Relaxed structures from a DFT study of an O vacancy holding one H in amorphous Ga-Zn oxide (Ga:Zn = 5:1)

They can include metastable forms and reference structures, such as a clean host or a free molecule. Learned potentials proposed many of the starting structures, and made any amorphous part.

A periodic cell (Ga60HO101Zn12, charge +1), relaxed in HSE06:
174
Lattice="12.7669 0 0 0 12.7669 0 0 0 12.7669" pbc="T T T"
O 5.467 11.551 0.012
O 10.954 3.952 0.135
O 7.643 0.487 0.159
O 0.804 5.203 0.216
Ga 3.697 7.075 0.179
O 12.237 12.165 0.155
O 0.56 2.187 0.348
O 11.997 9.199 0.314
Ga 11.779 1.137 0.432
Ga 5.865 9.817 0.359
Ga 7.133 2.252 0.519
Ga 1.207 8.972 0.594
O 2.697 0.247 0.72
Ga 1.274 11.779 0.72
O 10.589 6.519 0.947
Zn 10.937 10.871 0.873
O 5.872 3.988 1.034
O 4.624 8.594 0.989
O 7.59 9.733 1.086
O 2.827 3.081 1.252
O 8.114 5.927 1.353
Zn 8.263 11.824 1.354
Zn 4.432 12.511 1.354
O 3.027 6.107 1.607
Ga 1.761 1.569 1.718
O 0.556 7.655 1.831
Ga 11.46 8.014 1.761
Ga 4.511 3.054 1.909
Ga 11.242 3.642 1.926
O 1.72 10.282 1.887
Ga 1.095 5.891 1.972
O 11.109 1.806 2.078
O 5.178 1.382 2.186
O 10.149 9.361 2.229
O 0.703 0.08 2.253
O 7.834 2.229 2.286
Ga 6.662 5.26 2.253
O 0 4.325 2.61
Ga 9.658 6.149 2.628
Ga 8.207 8.883 2.674
O 10.093 11.93 2.658
O 5.353 6.442 2.848
Ga 4.901 8.226 2.792
O 9.891 4.348 2.986
O 4.442 11.326 3.026
O 7.179 12.123 2.987
Ga 6.71 1.092 3.202
O 6.346 9.16 3.342
Ga 2.825 10.472 3.341
Ga 3.662 5.641 3.351
O 11.244 7.031 3.368
Ga 10.536 0.753 3.488
O 1.601 2.068 3.637
O 4.333 3.902 3.56
O 8.486 7.234 3.565
O 1.778 5.508 3.713
Ga 8.607 3.278 3.779
O 7.032 4.302 3.802
O 3.443 8.764 3.788
Ga 6.09 10.914 3.818
Ga 10.164 10.558 3.939
Ga 0.971 0.321 4.012
Ga 0.822 3.717 4.205
O 8.635 9.624 4.385
O 9.225 1.606 4.457
O 11.996 0.398 4.62
O 1.951 11.634 4.621
Ga 11.841 7.939 4.819
O 11.691 9.819 4.755
O 6.308 1.762 4.893
Ga 5.566 3.525 4.904
O 3.729 6.303 5.139
O 12.022 3.114 5.205
Ga 8.723 8.016 5.37
Ga 1.888 6.124 5.604
O 6.595 11.129 5.598
O 9.918 11.543 5.649
O 9.016 3.826 5.709
O 0.536 7.35 5.679
Zn 3.725 8.349 5.715
O 1.653 4.285 5.857
O 10.428 7.508 5.982
Ga 12.174 1.398 6.192
O 3.769 10.254 6.196
O 4.21 2.535 6.251
Ga 10.743 3.759 6.314
O 7.525 7.003 6.308
Zn 8.689 1.819 6.365
O 6.136 4.368 6.446
Ga 11.658 10.891 6.372
Ga 2.177 11.116 6.416
Zn 5.159 6.005 6.454
Ga 5.589 1.377 6.621
Zn 7.975 5.153 6.65
Ga 8.355 11.15 6.62
O 1.209 1.571 6.684
Ga 2.477 2.923 6.823
O 0.736 10.05 6.819
Ga 5.32 10.879 6.878
O 5.095 7.849 7.058
O 8.421 9.3 7.138
O 10.64 2.004 7.223
O 2.519 7.517 7.192
O 12.241 12.497 7.174
O 5.039 12.611 7.453
O 7.196 1.499 7.561
O 10.964 5.001 7.591
Ga 11.006 6.837 7.601
Ga 6.825 8.252 7.623
Ga 0.936 8.398 7.643
O 2.481 12.271 7.794
O 10.927 10.246 7.935
Ga 0.905 0.267 8.299
O 6.054 9.971 8.292
O 4.589 5.596 8.404
O 12.502 7.319 8.389
O 2.441 3.605 8.512
Zn 6.157 4.334 8.622
O 7.983 4.843 8.595
Ga 3.761 7.289 8.58
Ga 7.451 12.604 8.644
Ga 9.641 9.209 8.785
O 9.725 7.354 8.856
Ga 3.977 12.5 9.049
Ga 10.969 1.518 9.099
O 0.036 1.612 9.223
O 7.059 7.462 9.256
Zn 11.018 4.516 9.439
H 7.559 10.111 9.353
O 1.457 8.844 9.543
Ga 11.581 11.149 9.457
Ga 3.445 4.678 9.625
O 0.553 11.636 9.627
Ga 8.454 6.218 9.702
O 3.424 1.227 9.81
Zn 1.059 3.138 9.753
O 2.536 6.27 9.81
O 8.413 10.168 9.803
O 10.507 12.629 9.777
O 10.073 2.881 9.868
O 4.497 8.286 9.923
O 3.509 10.898 9.896
O 5.773 12.013 9.916
Ga 5.165 10.059 9.967
O 5.126 3.829 10.254
O 10.927 9.68 10.316
O 7.891 0.418 10.361
Ga 1.786 10.457 10.354
O 12.592 4.373 10.514
Ga 1.293 7.32 10.601
Ga 5.985 7.445 10.803
Ga 4.215 2.318 10.963
O 9.895 5.368 11.043
O 2.695 3.498 11.176
O 12.351 7.034 11.307
Ga 9.385 0.039 11.361
O 7.454 6.212 11.357
O 6.307 9.28 11.389
Ga 6.348 0.042 11.575
Ga 11.192 8.426 11.559
Ga 9.69 3.234 11.656
Zn 6.251 4.661 11.842
Zn 8.434 9.705 11.771
O 4.952 6.314 11.895
O 9.423 8.067 11.9
Ga 11.945 5.299 11.987
O 10.289 1.446 12.146
O 5.486 1.656 12.092
O 7.929 3.42 12.132
O 2.177 7.822 12.229
O 1.544 10.453 12.154
Ga 9.012 6.351 12.507
O 9.394 11.305 12.454
Ga 1.653 3.639 12.667

A periodic cell (Ga60HO101Zn12, charge +1), relaxed in r2SCAN:
174
Lattice="12.7669 0 0 0 12.7669 0 0 0 12.7669" pbc="T T T"
O 12.331 12.206 0.028
O 10.965 3.89 0.108
O 0.782 5.234 0.164
Ga 3.693 7.031 0.195
Ga 11.774 1.156 0.29
O 0.569 2.196 0.315
O 11.997 9.217 0.263
Ga 7.114 2.221 0.416
Ga 5.847 9.711 0.443
O 5.289 11.431 0.514
Ga 1.237 8.979 0.572
Zn 11.009 10.939 0.684
Ga 1.336 11.804 0.696
O 2.747 0.285 0.75
O 10.621 6.516 0.822
O 5.858 4.002 0.948
O 7.625 9.706 1.031
O 4.582 8.521 1.059
O 2.849 3.076 1.25
O 8.121 5.908 1.22
Zn 8.307 11.834 1.304
O 3.009 6.061 1.601
Ga 1.734 1.594 1.722
Ga 11.473 7.994 1.687
O 0.564 7.664 1.81
Zn 4.302 12.598 1.761
Ga 4.562 3.011 1.891
Ga 11.281 3.57 1.892
O 1.752 10.282 1.871
O 11.171 1.743 1.98
Ga 1.085 5.878 1.953
O 7.906 2.204 2.055
O 0.727 0.047 2.24
Ga 6.673 5.235 2.164
O 10.118 9.291 2.187
O 5.293 1.395 2.323
Ga 9.67 6.084 2.475
O 10.173 11.88 2.511
O 0.033 4.304 2.552
Ga 8.2 8.861 2.602
O 9.904 4.317 2.846
O 5.383 6.429 2.851
Ga 4.9 8.201 2.868
O 7.257 12.119 2.982
Ga 6.999 1.17 3.29
Ga 3.667 5.619 3.343
O 11.211 7.002 3.298
O 6.364 9.216 3.304
O 4.356 11.389 3.289
Ga 10.497 0.746 3.392
O 8.435 7.153 3.421
Ga 2.752 10.459 3.402
O 4.328 3.896 3.521
O 1.573 2.08 3.632
O 7.056 4.246 3.664
O 1.761 5.517 3.714
Ga 10.355 10.469 3.737
Ga 8.679 3.333 3.847
O 3.442 8.788 3.849
Ga 6.067 10.987 3.791
Ga 0.936 0.334 4.003
O 9.107 1.568 4.209
Ga 0.804 3.748 4.212
O 8.76 9.478 4.408
O 11.95 0.421 4.568
O 11.813 9.763 4.664
O 1.864 11.62 4.655
Ga 5.583 3.512 4.848
Ga 11.87 7.874 4.757
O 6.435 1.851 4.936
O 11.996 3.149 5.144
O 3.741 6.376 5.097
Ga 8.753 7.69 5.191
O 10.03 11.49 5.438
O 9.148 4.176 5.49
Ga 1.922 6.153 5.595
O 6.685 11.05 5.586
O 0.566 7.383 5.654
Zn 3.722 8.457 5.774
H 4.9 0.014 5.88
O 1.628 4.332 5.885
O 10.436 7.49 5.927
Ga 8.481 10.654 5.878
Ga 12.16 1.433 6.137
O 4.207 2.618 6.211
O 6.125 4.562 6.24
Ga 10.689 3.739 6.306
Zn 5.253 6.185 6.343
O 7.53 7.045 6.346
O 3.828 10.351 6.299
Ga 11.741 10.875 6.306
Ga 2.213 11.183 6.449
Ga 5.559 1.376 6.632
O 1.2 1.613 6.659
Zn 7.963 5.081 6.651
Ga 2.495 2.958 6.788
O 0.79 10.073 6.834
Ga 5.323 11.233 6.853
O 5.101 7.952 7.092
O 12.308 12.493 7.11
O 2.524 7.535 7.176
O 8.388 9.432 7.229
O 10.809 2.096 7.266
O 10.807 5.04 7.598
Ga 10.92 6.88 7.615
Ga 0.915 8.39 7.624
Ga 6.819 8.418 7.627
O 2.632 12.454 7.73
O 6.581 2.315 7.879
O 10.933 10.252 7.856
O 5.574 12.627 8.125
Ga 0.963 0.348 8.24
Zn 5.946 4.097 8.301
O 4.575 5.558 8.349
O 12.464 7.31 8.344
O 6.06 10.183 8.348
O 2.496 3.489 8.543
O 7.895 4.74 8.602
Ga 3.749 7.232 8.551
Ga 9.547 9.385 8.819
O 9.64 7.458 8.854
Ga 11.031 1.506 9.044
Zn 8.032 2.331 9.07
Ga 3.95 12.507 9.129
O 6.993 7.529 9.218
O 0.084 1.593 9.293
Ga 7.113 11.764 9.284
Zn 10.93 4.501 9.389
Ga 11.64 11.166 9.355
Ga 8.336 6.247 9.546
O 1.422 8.818 9.54
O 0.628 11.631 9.507
Ga 3.459 4.651 9.618
O 9.858 2.8 9.748
O 10.591 12.63 9.748
Zn 1.054 3.169 9.764
O 2.495 6.225 9.762
O 8.379 10.477 9.809
O 3.486 10.827 9.759
O 8 0.511 9.904
O 4.449 8.205 9.935
Ga 5.09 9.932 10.018
O 3.345 1.049 10.126
O 5.082 3.782 10.281
O 10.938 9.731 10.269
Ga 1.774 10.44 10.322
O 12.461 4.286 10.483
Ga 1.295 7.294 10.6
O 5.755 11.703 10.557
Ga 5.967 7.389 10.808
Ga 4.154 2.335 11.041
O 9.908 5.288 11.041
Ga 9.288 0.027 11.213
O 2.643 3.527 11.175
O 7.444 6.169 11.253
O 12.33 7.025 11.254
Ga 11.187 8.44 11.48
O 6.26 9.181 11.466
Ga 9.677 3.253 11.648
Zn 8.392 9.747 11.682
Zn 6.211 4.621 11.756
O 9.401 8.1 11.808
O 7.844 3.283 11.864
O 4.937 6.269 11.897
O 10.239 1.435 12.035
Ga 11.894 5.294 11.961
O 1.601 10.458 12.133
Ga 5.931 12.662 12.089
O 2.19 7.807 12.214
O 5.358 1.657 12.273
Ga 8.996 6.375 12.386
O 9.406 11.331 12.393
O 7.605 0.389 12.71
Ga 1.655 3.665 12.694

A periodic cell (Ga60HO101Zn12, charge +1), relaxed in HSE06:
174
Lattice="12.7669 0 0 0 12.7669 0 0 0 12.7669" pbc="T T T"
O 12.329 12.207 0.047
O 10.977 3.881 0.112
O 0.784 5.213 0.164
Ga 3.707 7.043 0.21
Ga 11.776 1.157 0.296
O 0.575 2.186 0.318
O 11.993 9.203 0.262
Ga 7.117 2.218 0.407
Ga 5.855 9.716 0.443
O 5.308 11.438 0.511
Ga 1.229 8.976 0.581
Zn 11.007 10.932 0.683
Ga 1.331 11.797 0.703
O 2.74 0.271 0.765
O 10.605 6.524 0.835
O 5.85 4.01 0.95
O 7.629 9.707 1.029
O 4.598 8.528 1.069
O 2.851 3.063 1.25
O 8.112 5.909 1.215
Zn 8.306 11.847 1.307
O 3.012 6.066 1.601
Ga 1.733 1.583 1.723
Ga 11.466 7.99 1.69
O 0.556 7.652 1.803
Zn 4.31 12.593 1.757
Ga 4.561 3.017 1.89
Ga 11.277 3.573 1.896
Ga 1.087 5.872 1.945
O 1.753 10.275 1.876
O 11.168 1.747 1.98
O 7.883 2.206 2.05
O 0.728 0.041 2.243
Ga 6.671 5.235 2.163
O 10.126 9.303 2.195
O 5.279 1.402 2.322
Ga 9.664 6.088 2.469
O 10.168 11.885 2.527
O 0.025 4.304 2.558
Ga 8.21 8.874 2.599
O 9.898 4.323 2.841
O 5.381 6.434 2.85
Ga 4.916 8.207 2.876
O 7.243 12.133 2.981
Ga 6.978 1.18 3.281
Ga 3.667 5.622 3.338
O 11.202 7.017 3.303
O 6.374 9.231 3.297
O 4.357 11.388 3.289
Ga 10.498 0.751 3.394
O 8.442 7.169 3.408
Ga 2.758 10.458 3.401
O 4.341 3.908 3.515
O 1.568 2.069 3.628
O 7.063 4.25 3.661
O 1.765 5.502 3.698
Ga 10.359 10.475 3.747
Ga 6.067 10.994 3.792
Ga 8.684 3.34 3.854
O 3.463 8.798 3.855
Ga 0.931 0.325 4.001
O 9.11 1.58 4.196
Ga 0.8 3.733 4.205
O 8.763 9.482 4.408
O 11.951 0.436 4.567
O 11.807 9.762 4.679
O 1.866 11.617 4.652
Ga 5.589 3.518 4.842
Ga 11.872 7.875 4.761
O 6.429 1.859 4.928
O 3.717 6.38 5.092
O 12.003 3.152 5.159
Ga 8.762 7.697 5.177
O 10.027 11.482 5.446
O 9.155 4.171 5.497
Ga 1.905 6.141 5.565
O 0.57 7.374 5.644
O 6.685 11.058 5.584
Zn 3.714 8.466 5.786
H 4.909 0.023 5.874
O 1.633 4.323 5.866
O 10.436 7.488 5.921
Ga 8.477 10.654 5.876
Ga 12.167 1.437 6.14
O 4.204 2.621 6.212
O 6.117 4.571 6.231
Ga 10.693 3.737 6.313
O 7.546 7.063 6.336
O 3.832 10.366 6.301
Ga 11.735 10.87 6.317
Zn 5.197 6.165 6.362
Ga 2.211 11.18 6.445
Ga 5.557 1.386 6.625
Zn 7.953 5.098 6.625
O 1.201 1.612 6.667
Ga 2.492 2.957 6.785
O 0.792 10.071 6.837
Ga 5.329 11.234 6.858
O 5.104 7.949 7.084
O 12.314 12.49 7.095
O 2.525 7.552 7.19
O 8.375 9.449 7.234
O 10.82 2.095 7.273
O 10.829 5.041 7.597
Ga 10.916 6.878 7.606
Ga 0.924 8.399 7.644
Ga 6.817 8.414 7.612
O 2.617 12.439 7.736
O 6.581 2.311 7.876
O 10.922 10.266 7.866
O 5.564 12.62 8.128
Ga 0.952 0.332 8.238
Zn 5.963 4.103 8.302
O 4.565 5.56 8.344
O 12.444 7.346 8.332
O 6.056 10.186 8.352
O 2.487 3.502 8.534
O 7.895 4.769 8.578
Ga 3.745 7.235 8.558
O 9.63 7.456 8.84
Ga 9.546 9.38 8.815
Ga 11.037 1.503 9.049
Zn 8.034 2.273 9.057
Ga 3.943 12.503 9.121
O 6.977 7.548 9.214
O 0.085 1.577 9.291
Ga 7.111 11.734 9.291
Zn 10.902 4.496 9.391
Ga 11.631 11.157 9.371
Ga 8.308 6.272 9.519
O 0.618 11.617 9.508
Ga 3.454 4.65 9.609
O 1.424 8.816 9.56
O 9.848 2.784 9.747
Zn 1.054 3.155 9.76
O 2.506 6.227 9.778
O 8.379 10.456 9.812
O 3.483 10.836 9.782
O 10.597 12.63 9.755
O 8.009 0.475 9.898
O 4.452 8.208 9.932
Ga 5.084 9.933 10.018
O 3.37 1.056 10.114
O 5.074 3.796 10.281
O 10.939 9.713 10.269
Ga 1.771 10.442 10.332
O 12.45 4.268 10.467
Ga 1.314 7.297 10.623
O 5.759 11.697 10.561
Ga 5.969 7.403 10.813
Ga 4.162 2.341 11.033
O 9.928 5.271 11.066
Ga 9.297 0.028 11.215
O 2.643 3.516 11.174
O 7.455 6.176 11.234
O 12.345 7.012 11.259
Ga 11.196 8.421 11.477
O 6.249 9.186 11.469
Ga 9.683 3.253 11.653
Zn 8.412 9.74 11.686
Zn 6.215 4.633 11.76
O 9.412 8.087 11.804
O 7.854 3.29 11.878
Ga 11.905 5.27 11.943
O 4.955 6.293 11.913
O 10.248 1.436 12.032
O 1.586 10.454 12.141
Ga 5.938 12.665 12.081
O 2.2 7.811 12.232
O 5.368 1.659 12.26
Ga 9 6.366 12.382
O 9.408 11.337 12.394
O 7.608 0.392 12.7
Ga 1.663 3.649 12.695
